Relaxed structures from a DFT study of interstitial Na at the Si core of the basal 30° Shockley partial in SiC (P63mc)

They can include metastable forms and reference structures, such as a clean host or a free molecule. Learned potentials proposed many of the starting structures, and made any amorphous part.

The defect in the dipole's cell (C448NaSi448, net moment 0.9 μB), relaxed in r2SCAN:
897
Lattice="19.1785 -20.1684 -0.681 18.2296 20.1684 0.7312 0 0 12.3107" pbc="T T T"
Si 11.866 0.265 0.044
Si 20.81 -2.2 0.13
C 15.392 -0.33 0.084
Si 27.62 0.614 0.144
C 17.273 -17.956 0.195
Si 20.836 -17.332 0.196
C 20.893 -5.354 0.24
Si 19.1 -4.73 0.227
C 19.048 -2.834 0.156
C 24.433 -2.798 0.175
Si 15.487 -2.219 0.191
Si 26.212 -2.149 0.2
C 15.555 -15.433 0.291
C 20.889 -15.442 0.252
Si 19.116 -14.81 0.264
C 19.144 -12.913 0.297
C 24.503 -12.927 0.317
Si 15.589 -12.288 0.331
Si 20.927 -12.292 0.296
C 15.593 -10.402 0.328
C 20.932 -10.398 0.304
Si 17.37 -9.773 0.304
Si 22.713 -9.766 0.325
C 17.361 -7.879 0.284
C 22.704 -7.863 0.317
Si 15.581 -7.261 0.299
Si 20.915 -7.247 0.283
C 15.56 -5.375 0.27
Si 13.779 -4.756 0.31
Si 24.472 -4.701 0.274
C 13.74 -2.863 0.274
Si 10.247 -2.317 0.335
C 13.809 -12.901 0.37
C 10.257 -10.389 0.428
C 26.288 -10.405 0.385
Si 12.038 -9.773 0.378
C 12.032 -7.891 0.356
Si 10.252 -7.284 0.417
Si 26.284 -7.22 0.393
C 10.248 -5.413 0.421
C 26.28 -5.305 0.359
Si 28.071 -9.774 0.452
C 28.067 -7.859 0.479
Si 8.478 -4.784 0.495
C 8.485 -2.906 0.534
C 31.683 -5.362 0.604
Si 29.91 -4.728 0.563
Si 4.998 -2.22 0.649
Si 8.665 0.248 0.59
C 3.22 -2.845 0.666
C 29.98 -2.833 0.659
Si 31.787 -2.194 0.713
C 5.074 -0.327 0.747
Si 3.325 0.314 0.776
Si 35.429 0.325 0.843
C 31.906 -0.301 0.86
C 3.426 2.203 0.873
Si 7.049 2.786 0.936
Si 30.187 0.355 0.962
C 8.848 2.115 0.987
C 30.212 2.25 1.044
Si 33.746 2.848 0.969
C 7.091 4.685 0.996
Si 5.303 5.336 0.966
Si 7.112 7.857 1.042
Si 10.697 5.295 1.121
Si 32.024 5.377 1.076
C 10.691 7.21 1.125
Si 28.496 2.993 1.159
C 28.494 4.839 1.169
Si 26.711 5.426 1.241
C 26.709 7.3 1.232
Si 12.472 7.85 1.206
Si 28.49 7.908 1.174
C 12.466 9.751 1.217
Si 24.926 10.401 1.227
C 24.928 12.281 1.222
C 25.001 2.253 1.311
C 12.497 4.683 1.257
C 23.182 4.753 1.319
Si 16.075 5.348 1.325
Si 21.403 5.373 1.34
C 16.052 7.244 1.283
C 21.384 7.264 1.308
Si 17.827 7.875 1.303
Si 23.153 7.898 1.283
C 17.818 9.764 1.292
C 23.149 9.776 1.265
Si 14.251 10.385 1.262
Si 19.597 10.399 1.292
C 14.257 12.285 1.283
C 19.604 12.291 1.299
Si 12.478 12.912 1.251
Si 17.829 12.914 1.309
Si 23.158 12.91 1.269
C 17.855 14.803 1.341
C 23.174 14.791 1.3
Si 16.085 15.436 1.342
Si 21.41 15.432 1.337
Si 25.08 0.356 1.424
C 14.339 2.189 1.419
C 19.703 2.215 1.421
Si 12.521 2.785 1.351
Si 17.914 2.837 1.422
Si 23.222 2.867 1.366
C 17.864 4.725 1.355
C 16.136 17.332 1.405
Si 17.927 17.965 1.419
C 23.348 -0.297 1.513
Si 19.8 0.321 1.527
C 18.006 19.859 1.497
C 18.055 -0.322 1.569
Si 14.448 0.298 1.597
C 19.933 -17.959 1.721
Si 18.17 -17.327 1.743
C 16.39 -2.847 1.73
C 21.728 -2.822 1.689
Si 18.144 -2.21 1.682
Si 23.497 -2.182 1.681
C 12.66 -0.352 1.691
C 18.218 -15.438 1.798
Si 16.451 -14.806 1.83
Si 21.794 -14.817 1.8
C 21.821 -12.916 1.833
Si 18.255 -12.291 1.84
C 18.26 -10.401 1.842
Si 20.038 -9.77 1.839
C 14.694 -7.88 1.847
C 20.029 -7.872 1.823
Si 18.245 -7.254 1.816
C 18.223 -5.365 1.778
C 23.58 -5.335 1.815
Si 16.438 -4.74 1.791
Si 21.779 -4.72 1.772
C 27.215 -2.723 1.814
Si 12.825 -2.234 1.805
C 16.474 -12.912 1.861
Si 12.929 -12.271 1.919
Si 23.607 -12.297 1.853
C 12.929 -10.394 1.909
C 23.61 -10.398 1.87
Si 14.704 -9.77 1.869
Si 25.393 -9.765 1.915
C 25.386 -7.851 1.92
Si 12.912 -7.265 1.883
Si 23.595 -7.234 1.859
C 12.893 -5.379 1.866
Si 11.112 -4.757 1.943
Si 27.194 -4.663 1.904
C 11.065 -2.832 1.949
Si 9.365 -9.772 1.975
C 9.361 -7.897 1.962
Si 7.589 -7.275 2.021
Si 28.966 -7.235 2.038
C 7.597 -5.4 2.044
C 28.976 -5.328 2.06
Si 5.838 -4.749 2.104
Si 7.664 -2.258 2.116
Si 32.591 -4.729 2.169
C 5.875 -2.856 2.162
C 32.648 -2.831 2.245
Si 2.349 -2.207 2.216
Si 29.061 -2.161 2.171
C 7.826 -0.367 2.193
Si 34.446 -2.2 2.276
C 2.421 -0.314 2.293
Si 0.67 0.321 2.318
Si 6.024 0.289 2.275
C 34.535 -0.307 2.375
Si 32.785 0.334 2.419
Si 27.643 0.562 2.428
C 6.126 2.175 2.443
Si 4.344 2.82 2.429
C 29.283 -0.292 2.486
C 32.853 2.221 2.505
C 4.396 4.713 2.489
Si 9.779 2.726 2.617
Si 31.107 2.871 2.58
C 9.791 4.645 2.625
C 31.13 4.757 2.622
Si 8 5.307 2.559
C 8.009 7.221 2.587
C 27.623 2.387 2.721
Si 29.379 5.431 2.699
C 29.381 7.304 2.706
Si 9.793 7.846 2.654
C 9.788 9.753 2.681
Si 11.57 10.387 2.747
Si 25.85 2.927 2.824
C 25.827 4.796 2.797
Si 13.394 5.327 2.798
Si 24.053 5.4 2.842
C 13.375 7.229 2.76
C 18.721 7.254 2.849
C 24.043 7.283 2.82
Si 15.154 7.863 2.81
Si 20.493 7.885 2.844
Si 25.818 7.907 2.777
C 15.145 9.756 2.807
C 20.486 9.77 2.829
C 25.815 9.779 2.758
Si 16.927 10.392 2.829
Si 22.262 10.403 2.809
C 11.571 12.295 2.775
C 16.934 12.288 2.843
C 22.268 12.29 2.81
Si 15.156 12.911 2.832
Si 20.496 12.915 2.839
C 11.606 2.135 2.893
C 22.352 2.23 2.922
Si 15.236 2.823 2.946
Si 20.572 2.849 2.946
C 15.19 4.712 2.865
C 20.525 4.736 2.89
Si 18.743 5.361 2.887
C 15.183 14.803 2.866
C 20.517 14.8 2.87
Si 18.751 15.436 2.889
C 18.797 17.329 2.948
C 26.047 -0.249 2.986
Si 22.438 0.337 3.032
C 17.035 2.205 2.97
C 15.4 -0.335 3.127
C 20.694 -0.312 3.082
Si 17.143 0.31 3.082
C 19.046 -2.834 3.235
Si 20.808 -2.2 3.206
C 17.275 -17.956 3.274
Si 20.838 -17.333 3.272
C 20.89 -15.442 3.329
Si 19.116 -14.811 3.342
C 15.561 -5.376 3.344
C 20.893 -5.355 3.317
Si 19.1 -4.73 3.305
C 13.74 -2.867 3.331
C 24.447 -2.788 3.253
Si 15.487 -2.223 3.255
Si 26.234 -2.122 3.275
Si 11.789 0.255 3.292
C 15.557 -15.432 3.37
C 13.81 -12.9 3.448
C 19.144 -12.913 3.374
C 24.501 -12.925 3.394
Si 15.59 -12.287 3.407
Si 20.927 -12.292 3.373
C 15.594 -10.402 3.402
C 20.932 -10.399 3.381
Si 17.37 -9.773 3.381
Si 22.713 -9.767 3.401
C 12.033 -7.891 3.434
C 17.361 -7.879 3.36
C 22.704 -7.864 3.393
Si 15.581 -7.261 3.376
Si 20.915 -7.247 3.36
C 26.282 -5.302 3.432
Si 13.78 -4.758 3.383
Si 24.477 -4.694 3.351
C 10.257 -10.386 3.507
C 26.288 -10.406 3.463
Si 12.038 -9.772 3.454
Si 28.07 -9.774 3.53
Si 10.252 -7.285 3.485
Si 26.284 -7.218 3.468
C 10.247 -5.415 3.491
C 28.066 -7.86 3.557
Si 8.475 -4.79 3.584
Si 29.899 -4.708 3.634
C 8.473 -2.917 3.645
Si 10.227 -2.316 3.596
C 31.675 -5.355 3.681
C 3.221 -2.845 3.738
C 29.943 -2.81 3.709
Si 4.999 -2.22 3.719
Si 31.759 -2.188 3.786
C 5.083 -0.327 3.79
Si 3.33 0.314 3.834
Si 8.592 0.263 3.839
C 31.872 -0.295 3.945
Si 35.432 0.325 3.924
C 3.429 2.202 3.947
Si 30.126 0.359 4.022
Si 7.035 2.802 4.021
Si 33.748 2.849 4.047
Si 5.3 5.34 4.044
C 8.812 2.138 4.083
C 30.21 2.247 4.119
C 7.083 4.695 4.075
Si 7.111 7.856 4.12
C 10.217 -0.507 4.157
Si 28.487 2.955 4.231
C 28.491 4.82 4.246
Si 10.698 5.295 4.196
Si 32.026 5.379 4.154
C 10.691 7.21 4.201
C 12.502 4.687 4.328
Si 26.715 5.423 4.317
C 26.711 7.3 4.309
Si 12.473 7.849 4.284
Si 28.49 7.912 4.253
C 12.466 9.751 4.295
C 23.149 9.777 4.342
Si 14.25 10.387 4.34
Si 24.926 10.402 4.304
C 24.929 12.283 4.299
Si 12.475 12.917 4.329
Si 23.159 12.91 4.345
C 24.99 2.263 4.381
Si 12.535 2.795 4.422
Si 23.216 2.87 4.439
C 17.862 4.724 4.433
C 23.179 4.755 4.395
Si 16.073 5.347 4.403
Si 21.401 5.375 4.416
C 16.051 7.243 4.361
C 21.383 7.265 4.385
Si 17.827 7.875 4.381
Si 23.153 7.899 4.36
C 17.818 9.764 4.37
Si 19.597 10.399 4.369
C 14.254 12.288 4.361
C 19.604 12.291 4.377
Si 17.829 12.914 4.387
C 17.855 14.802 4.42
C 23.174 14.792 4.373
Si 16.086 15.436 4.421
Si 21.411 15.432 4.412
Si 25.089 0.372 4.479
C 14.356 2.191 4.491
C 19.699 2.215 4.499
Si 17.91 2.835 4.5
C 16.139 17.331 4.486
Si 17.929 17.965 4.499
C 18.034 -0.321 4.648
C 23.347 -0.29 4.573
Si 19.786 0.32 4.603
C 18.008 19.858 4.578
Si 23.495 -2.175 4.748
C 12.845 -0.367 4.748
Si 14.533 0.297 4.659
C 19.937 -17.96 4.799
Si 18.172 -17.328 4.821
Si 21.779 -4.72 4.847
C 16.378 -2.843 4.807
C 21.727 -2.822 4.763
Si 18.135 -2.21 4.758
C 18.219 -15.438 4.876
Si 16.451 -14.805 4.908
Si 21.791 -14.813 4.878
C 16.474 -12.911 4.939
C 21.819 -12.914 4.911
Si 18.255 -12.291 4.918
Si 23.607 -12.297 4.932
C 18.26 -10.401 4.92
C 23.61 -10.398 4.947
Si 14.709 -9.776 4.947
Si 20.038 -9.77 4.917
C 14.705 -7.892 4.924
C 20.027 -7.873 4.9
Si 18.243 -7.254 4.893
Si 23.595 -7.235 4.934
C 12.926 -5.418 4.943
C 18.219 -5.365 4.855
C 23.579 -5.337 4.888
Si 16.432 -4.738 4.869
C 27.199 -2.735 4.886
Si 12.871 -2.261 4.879
Si 12.929 -12.27 4.996
C 12.93 -10.393 4.986
Si 25.393 -9.765 4.991
C 9.364 -7.889 5.04
C 25.386 -7.851 4.996
Si 12.929 -7.285 4.961
Si 11.152 -4.837 5.017
Si 27.188 -4.665 4.979
C 11.165 -3.008 5.019
Si 9.366 -9.768 5.054
Si 7.588 -7.276 5.101
Si 28.965 -7.232 5.114
C 7.589 -5.405 5.125
C 28.973 -5.325 5.134
Si 5.828 -4.755 5.183
Si 32.587 -4.726 5.242
C 5.843 -2.87 5.242
Si 7.601 -2.25 5.198
Si 29.025 -2.152 5.227
C 32.64 -2.83 5.314
Si 2.357 -2.207 5.294
Si 34.44 -2.2 5.35
C 7.614 -0.358 5.293
C 2.441 -0.313 5.37
C 34.53 -0.306 5.448
Si 0.679 0.32 5.396
Si 5.928 0.304 5.367
C 29.168 -0.265 5.519
Si 32.781 0.335 5.483
C 6.102 2.188 5.523
Si 4.334 2.831 5.509
C 32.852 2.222 5.581
Si 31.104 2.87 5.648
C 4.39 4.721 5.567
Si 8.002 5.308 5.636
Si 9.798 2.739 5.684
C 9.797 4.652 5.702
C 31.13 4.756 5.698
C 8.009 7.221 5.665
Si 9.793 7.845 5.732
C 27.589 2.392 5.763
Si 29.379 5.432 5.765
C 13.374 7.227 5.839
C 29.381 7.304 5.781
C 9.788 9.753 5.758
C 25.816 9.782 5.836
Si 11.57 10.388 5.824
C 10.243 -0.515 5.897
Si 25.831 2.94 5.886
C 15.188 4.712 5.946
C 25.819 4.804 5.873
Si 13.392 5.324 5.879
Si 24.048 5.405 5.919
C 18.721 7.254 5.926
C 24.041 7.287 5.897
Si 15.153 7.863 5.888
Si 20.493 7.885 5.922
Si 25.818 7.909 5.853
C 15.144 9.757 5.885
C 20.486 9.77 5.907
Si 16.926 10.392 5.906
Si 22.262 10.404 5.886
C 11.569 12.297 5.852
C 16.932 12.289 5.92
C 22.269 12.292 5.888
Si 15.155 12.913 5.91
Si 20.497 12.916 5.916
C 15.181 14.804 5.943
C 20.519 14.801 5.948
C 25.936 -0.284 6.012
C 11.637 2.154 5.952
C 22.351 2.231 5.998
Si 15.232 2.822 6.027
Si 20.57 2.849 6.023
C 20.525 4.736 5.967
Si 18.743 5.361 5.964
Si 18.753 15.436 5.967
C 18.801 17.33 6.026
Si 22.431 0.337 6.095
Si 27.584 0.567 6.056
C 17.033 2.205 6.053
C 15.392 -0.331 6.239
C 20.69 -0.313 6.153
Si 11.866 0.265 6.199
Si 17.14 0.311 6.181
C 19.042 -2.836 6.308
C 24.423 -2.802 6.329
Si 15.487 -2.219 6.346
Si 20.801 -2.201 6.277
Si 26.197 -2.138 6.323
C 17.272 -17.956 6.351
Si 20.837 -17.332 6.352
C 15.555 -15.432 6.447
C 20.89 -15.441 6.407
Si 19.116 -14.81 6.42
C 17.361 -7.879 6.439
Si 20.915 -7.248 6.436
C 15.56 -5.375 6.426
C 20.892 -5.356 6.392
Si 19.099 -4.731 6.381
Si 24.468 -4.704 6.427
C 13.739 -2.863 6.429
C 13.809 -12.901 6.526
C 19.144 -12.913 6.452
C 24.503 -12.927 6.472
Si 15.589 -12.288 6.486
Si 20.927 -12.292 6.451
C 15.593 -10.402 6.483
C 20.932 -10.399 6.459
C 26.288 -10.405 6.54
Si 12.038 -9.772 6.533
Si 17.37 -9.773 6.459
Si 22.713 -9.767 6.478
C 12.032 -7.891 6.512
C 22.703 -7.865 6.469
Si 15.581 -7.261 6.454
Si 26.282 -7.221 6.545
C 26.276 -5.306 6.508
Si 13.779 -4.756 6.466
Si 10.248 -2.317 6.491
C 10.257 -10.388 6.584
Si 28.07 -9.773 6.607
C 28.065 -7.859 6.634
Si 10.252 -7.284 6.573
C 10.248 -5.413 6.576
Si 8.478 -4.784 6.65
Si 29.897 -4.705 6.702
C 8.485 -2.906 6.689
Si 8.665 0.248 6.745
C 31.673 -5.352 6.757
C 3.221 -2.845 6.822
C 29.938 -2.803 6.768
Si 4.998 -2.22 6.805
Si 31.758 -2.19 6.854
C 5.074 -0.327 6.902
Si 3.326 0.314 6.932
C 31.872 -0.296 7.004
Si 35.427 0.325 6.997
C 3.427 2.203 7.029
Si 30.139 0.352 7.077
C 8.848 2.115 7.142
Si 7.049 2.787 7.091
Si 33.745 2.849 7.123
Si 5.303 5.336 7.121
C 30.198 2.246 7.187
C 7.091 4.685 7.151
Si 32.023 5.376 7.231
Si 7.112 7.857 7.197
Si 28.485 2.993 7.284
C 28.491 4.839 7.316
Si 10.697 5.295 7.277
C 10.691 7.21 7.28
Si 28.49 7.908 7.33
C 12.497 4.683 7.412
Si 26.709 5.428 7.393
C 16.052 7.245 7.438
C 26.709 7.302 7.387
Si 12.472 7.85 7.362
Si 23.152 7.899 7.438
C 12.465 9.752 7.372
C 17.818 9.764 7.447
C 23.149 9.777 7.42
Si 14.249 10.387 7.417
Si 19.597 10.399 7.447
Si 24.926 10.401 7.383
C 14.253 12.289 7.439
C 24.928 12.281 7.378
Si 12.474 12.919 7.406
Si 23.158 12.91 7.425
Si 25.027 0.361 7.539
C 24.988 2.258 7.454
Si 12.522 2.785 7.506
Si 23.213 2.871 7.516
C 17.864 4.725 7.511
C 23.178 4.756 7.473
Si 16.075 5.348 7.481
Si 21.4 5.375 7.494
C 21.383 7.265 7.463
Si 17.827 7.875 7.459
C 19.604 12.291 7.455
Si 17.829 12.914 7.464
C 17.854 14.803 7.496
C 23.174 14.791 7.456
Si 16.084 15.437 7.497
Si 21.411 15.432 7.492
C 14.339 2.189 7.574
C 19.703 2.215 7.578
Si 17.913 2.837 7.578
C 16.135 17.332 7.56
Si 17.927 17.965 7.575
C 18.053 -0.323 7.725
C 23.312 -0.301 7.656
Si 19.797 0.321 7.682
C 18.005 19.859 7.653
C 21.71 -2.828 7.838
Si 18.143 -2.211 7.837
Si 23.465 -2.185 7.815
C 12.661 -0.352 7.847
Si 14.448 0.298 7.752
C 19.933 -17.959 7.877
Si 18.17 -17.327 7.898
C 18.223 -5.365 7.933
Si 16.437 -4.74 7.946
Si 21.771 -4.725 7.924
C 16.389 -2.847 7.885
C 27.196 -2.74 7.944
C 18.218 -15.438 7.953
Si 16.451 -14.806 7.985
Si 21.794 -14.817 7.955
C 16.474 -12.912 8.017
C 21.821 -12.916 7.988
Si 18.255 -12.291 7.995
Si 23.607 -12.297 8.009
C 18.26 -10.401 7.997
C 23.61 -10.398 8.025
Si 14.703 -9.771 8.024
Si 20.038 -9.77 7.995
C 14.694 -7.88 8.002
C 20.029 -7.873 7.978
Si 12.912 -7.266 8.039
Si 18.245 -7.255 7.971
Si 23.592 -7.241 8.011
C 12.893 -5.379 8.022
C 23.573 -5.344 7.965
Si 27.189 -4.676 8.049
Si 12.825 -2.234 7.961
Si 12.928 -12.274 8.074
C 12.928 -10.396 8.064
Si 9.364 -9.773 8.131
Si 25.393 -9.766 8.069
C 9.361 -7.898 8.117
C 25.385 -7.851 8.074
Si 11.112 -4.757 8.098
C 11.065 -2.832 8.104
Si 7.589 -7.275 8.177
Si 28.966 -7.232 8.191
C 7.597 -5.4 8.2
C 28.975 -5.321 8.21
Si 5.838 -4.749 8.26
Si 32.586 -4.725 8.319
C 5.876 -2.856 8.318
Si 7.664 -2.258 8.271
Si 29.049 -2.167 8.298
C 7.826 -0.367 8.349
Si 27.6 0.616 8.341
C 32.636 -2.827 8.389
Si 2.349 -2.207 8.371
Si 34.439 -2.199 8.425
C 2.421 -0.314 8.448
Si 6.024 0.288 8.431
C 34.523 -0.306 8.524
Si 0.67 0.322 8.473
C 29.225 -0.275 8.627
Si 32.77 0.336 8.562
C 6.126 2.175 8.598
Si 4.344 2.82 8.585
C 4.396 4.713 8.644
C 32.845 2.221 8.657
Si 31.098 2.867 8.725
Si 8 5.307 8.715
C 8.009 7.221 8.742
C 27.609 2.383 8.848
Si 9.779 2.726 8.772
C 9.791 4.645 8.78
C 31.126 4.753 8.775
Si 9.793 7.846 8.809
C 9.788 9.754 8.836
C 25.822 4.797 8.949
Si 29.373 5.422 8.852
C 13.376 7.229 8.916
C 29.378 7.297 8.862
Si 25.817 7.906 8.932
C 25.815 9.778 8.914
Si 11.57 10.388 8.902
C 11.57 12.298 8.93
C 11.606 2.135 9.048
Si 25.84 2.93 8.967
C 15.19 4.712 9.021
C 20.525 4.736 9.045
Si 13.394 5.327 8.953
Si 18.743 5.361 9.043
Si 24.05 5.402 8.996
C 18.721 7.254 9.004
C 24.042 7.284 8.975
Si 15.154 7.864 8.965
Si 20.492 7.885 9
C 15.144 9.757 8.962
C 20.486 9.77 8.984
Si 16.926 10.393 8.984
Si 22.262 10.403 8.964
C 16.932 12.289 8.998
C 22.267 12.29 8.966
Si 15.154 12.913 8.987
Si 20.496 12.915 8.994
C 15.18 14.806 9.02
C 20.517 14.801 9.026
Si 18.751 15.436 9.044
C 25.987 -0.25 9.053
C 17.036 2.205 9.126
C 22.354 2.23 9.078
Si 15.236 2.823 9.102
Si 20.572 2.849 9.102
C 18.797 17.329 9.103
C 20.692 -0.313 9.241
Si 17.145 0.31 9.239
Si 22.433 0.337 9.187
Si 26.128 -2.196 9.339
C 15.401 -0.335 9.284
C 17.271 -17.956 9.427
Si 20.838 -17.333 9.427
C 19.044 -2.835 9.391
C 24.388 -2.816 9.394
Si 15.488 -2.223 9.411
Si 20.804 -2.201 9.362
Si 11.789 0.254 9.448
C 15.555 -15.433 9.524
C 20.89 -15.442 9.484
Si 19.116 -14.811 9.497
C 19.144 -12.913 9.53
Si 20.927 -12.292 9.528
C 20.932 -10.399 9.537
Si 17.37 -9.773 9.536
C 17.361 -7.879 9.516
C 22.703 -7.865 9.549
Si 15.581 -7.262 9.531
Si 20.915 -7.248 9.516
C 15.561 -5.376 9.5
C 20.892 -5.355 9.474
Si 13.781 -4.758 9.538
Si 19.099 -4.731 9.461
Si 24.459 -4.718 9.503
C 13.74 -2.867 9.486
C 13.809 -12.902 9.603
C 24.501 -12.924 9.55
Si 15.589 -12.288 9.562
C 15.593 -10.403 9.558
C 26.288 -10.405 9.618
Si 12.037 -9.773 9.609
Si 22.713 -9.768 9.557
C 12.032 -7.892 9.589
Si 10.252 -7.286 9.641
Si 26.282 -7.22 9.623
C 10.247 -5.416 9.646
C 26.276 -5.302 9.586
C 10.256 -10.388 9.662
Si 28.071 -9.773 9.685
C 28.066 -7.857 9.711
Si 8.475 -4.79 9.739
C 31.675 -5.354 9.835
Si 29.899 -4.712 9.784
C 8.473 -2.917 9.8
Si 10.227 -2.316 9.751
C 3.221 -2.845 9.893
C 29.945 -2.805 9.86
Si 4.999 -2.22 9.874
Si 31.765 -2.189 9.936
C 5.083 -0.327 9.946
Si 3.329 0.314 9.989
Si 8.592 0.263 9.994
C 31.868 -0.296 10.095
Si 35.428 0.325 10.074
C 3.429 2.202 10.103
Si 30.138 0.374 10.188
C 8.812 2.138 10.239
Si 7.035 2.802 10.177
Si 33.744 2.848 10.199
C 7.083 4.695 10.231
Si 5.3 5.341 10.199
C 10.217 -0.507 10.313
C 30.207 2.247 10.274
Si 32.023 5.376 10.308
Si 7.111 7.857 10.275
Na 27.631 -0.608 10.389
Si 28.478 2.929 10.384
C 28.483 4.8 10.4
Si 10.698 5.295 10.351
C 10.691 7.21 10.356
Si 12.473 7.849 10.439
Si 28.489 7.909 10.407
C 12.466 9.751 10.45
C 24.999 2.268 10.537
C 12.502 4.687 10.483
Si 26.712 5.417 10.472
C 16.052 7.243 10.516
C 21.383 7.265 10.541
C 26.71 7.295 10.464
Si 17.827 7.875 10.536
Si 23.153 7.899 10.516
C 17.818 9.764 10.525
C 23.149 9.777 10.498
Si 14.25 10.387 10.495
Si 19.597 10.399 10.525
Si 24.926 10.402 10.46
C 14.254 12.288 10.516
C 19.604 12.291 10.533
C 24.929 12.282 10.455
Si 12.475 12.917 10.484
Si 17.829 12.914 10.542
Si 23.158 12.91 10.5
C 23.174 14.792 10.528
Si 25.082 0.386 10.625
C 14.356 2.19 10.646
Si 12.535 2.795 10.578
Si 23.219 2.872 10.596
C 17.863 4.724 10.589
C 23.18 4.756 10.551
Si 16.074 5.347 10.559
Si 21.401 5.375 10.572
C 17.854 14.803 10.574
Si 16.085 15.437 10.574
Si 21.41 15.432 10.568
C 16.135 17.332 10.636
C 23.356 -0.294 10.732
C 19.702 2.215 10.657
Si 17.912 2.835 10.656
Si 17.927 17.965 10.652
C 18.005 19.859 10.731
C 18.038 -0.321 10.806
Si 14.533 0.297 10.814
Si 19.791 0.32 10.764
C 21.725 -2.822 10.921
Si 18.137 -2.21 10.916
Si 23.489 -2.179 10.914
C 12.845 -0.367 10.903
C 19.936 -17.96 10.954
Si 18.171 -17.329 10.975
C 18.218 -15.439 11.031
Si 21.791 -14.813 11.034
Si 18.244 -7.254 11.049
C 18.22 -5.364 11.012
C 23.577 -5.34 11.048
Si 16.433 -4.738 11.025
Si 21.776 -4.721 11.005
C 16.38 -2.843 10.964
Si 12.871 -2.261 11.035
Si 16.45 -14.806 11.063
C 16.473 -12.911 11.094
C 21.819 -12.914 11.066
Si 18.255 -12.291 11.073
Si 23.607 -12.297 11.087
C 12.929 -10.395 11.142
C 18.26 -10.401 11.075
C 23.61 -10.397 11.103
Si 14.708 -9.777 11.102
Si 20.038 -9.77 11.073
Si 25.393 -9.765 11.148
C 14.705 -7.893 11.08
C 20.028 -7.872 11.057
Si 12.929 -7.286 11.116
Si 23.594 -7.239 11.092
C 12.926 -5.418 11.099
Si 27.188 -4.676 11.139
C 27.199 -2.76 11.053
Si 12.928 -12.273 11.151
Si 9.366 -9.769 11.209
C 9.364 -7.89 11.196
C 25.387 -7.85 11.153
Si 11.152 -4.837 11.172
C 11.166 -3.008 11.174
Si 7.588 -7.277 11.256
Si 28.967 -7.234 11.27
C 7.589 -5.405 11.28
C 28.978 -5.325 11.292
Si 5.828 -4.755 11.338
Si 32.589 -4.729 11.398
C 5.843 -2.87 11.397
Si 2.356 -2.207 11.449
Si 7.601 -2.25 11.353
C 7.614 -0.358 11.449
C 32.642 -2.831 11.468
Si 29.112 -2.226 11.457
Si 34.443 -2.2 11.503
C 2.439 -0.314 11.524
Si 0.678 0.32 11.549
Si 5.928 0.304 11.522
C 34.533 -0.307 11.6
Si 32.786 0.335 11.639
C 6.102 2.189 11.679
C 32.85 2.221 11.735
Si 4.333 2.831 11.664
C 4.39 4.721 11.722
C 29.223 -0.261 11.764
Si 9.798 2.74 11.84
Si 31.104 2.872 11.808
Si 8.002 5.308 11.792
C 8.009 7.221 11.82
C 9.797 4.652 11.857
C 31.128 4.755 11.853
Si 29.375 5.423 11.92
C 29.379 7.298 11.934
Si 9.793 7.845 11.887
C 9.788 9.753 11.913
C 27.601 2.384 11.95
C 25.822 4.799 12.031
Si 13.392 5.324 12.034
C 13.374 7.227 11.994
Si 15.153 7.863 12.043
Si 25.818 7.907 12.009
C 15.144 9.756 12.039
C 25.816 9.78 11.991
Si 11.571 10.387 11.98
Si 22.262 10.404 12.042
C 11.571 12.296 12.008
C 22.269 12.292 12.043
C 10.243 -0.516 12.052
C 11.637 2.154 12.108
Si 25.839 2.934 12.055
C 15.188 4.712 12.101
C 20.527 4.735 12.123
Si 18.744 5.36 12.12
Si 24.05 5.403 12.075
C 18.721 7.254 12.082
C 24.042 7.285 12.053
Si 20.493 7.885 12.078
C 20.486 9.77 12.062
Si 16.926 10.392 12.062
C 16.933 12.288 12.075
Si 15.156 12.912 12.065
Si 20.496 12.916 12.072
C 15.182 14.804 12.098
C 20.519 14.802 12.103
Si 18.752 15.436 12.122
C 25.99 -0.27 12.182
C 17.033 2.205 12.208
C 22.36 2.23 12.156
Si 15.232 2.822 12.182
Si 20.575 2.848 12.18
C 18.8 17.33 12.18
C 20.704 -0.312 12.314
Si 17.14 0.311 12.337
Si 22.451 0.337 12.263
